Relaxed structures from a DFT study of a free-standing (001) film of 6 cation layers cut from anatase (I41/amd) TiO2; at +2% biaxial strain, bare

They can include metastable forms, forms that only their symmetry keeps from distorting, and reference structures, such as a clean host or a free molecule. Many lattices were held, and may come from another functional. Learned potentials proposed many of the starting structures, and made any amorphous part.

A bulk crystal (TiO2), relaxed in r2SCAN+rVV10 with the lattice of the film's plane held:
{"group": "I4_1/amd", "origin": 2, "cell": {"a": 3.85, "c": 9.275}, "sites": [["O", "8e", 0, 0.25, 0.0864], ["Ti", "4a", 0, 0.25, 0.875]]}

A film (12 O and 6 Ti atoms), relaxed in r2SCAN+rVV10:
18
Lattice="3.8502 0 0 0 3.8502 0 0 0 26.5" pbc="T T F"
O 0.018 2.076 6.993
Ti 0.018 3.726 7.508
O 1.943 0.11 7.82
O 0.017 3.746 9.411
Ti 1.945 0.028 9.759
O 1.941 1.901 10.13
O 1.943 3.837 11.727
Ti 1.942 1.913 12.09
O 0.017 1.913 12.448
O 1.942 1.916 14.052
Ti 0.016 1.917 14.409
O 0.019 3.841 14.772
O 0.017 1.905 16.37
Ti 0.021 0.032 16.741
O 1.944 3.75 17.089
O 0.019 0.117 18.68
Ti 1.945 3.733 18.991
O 1.945 2.083 19.507
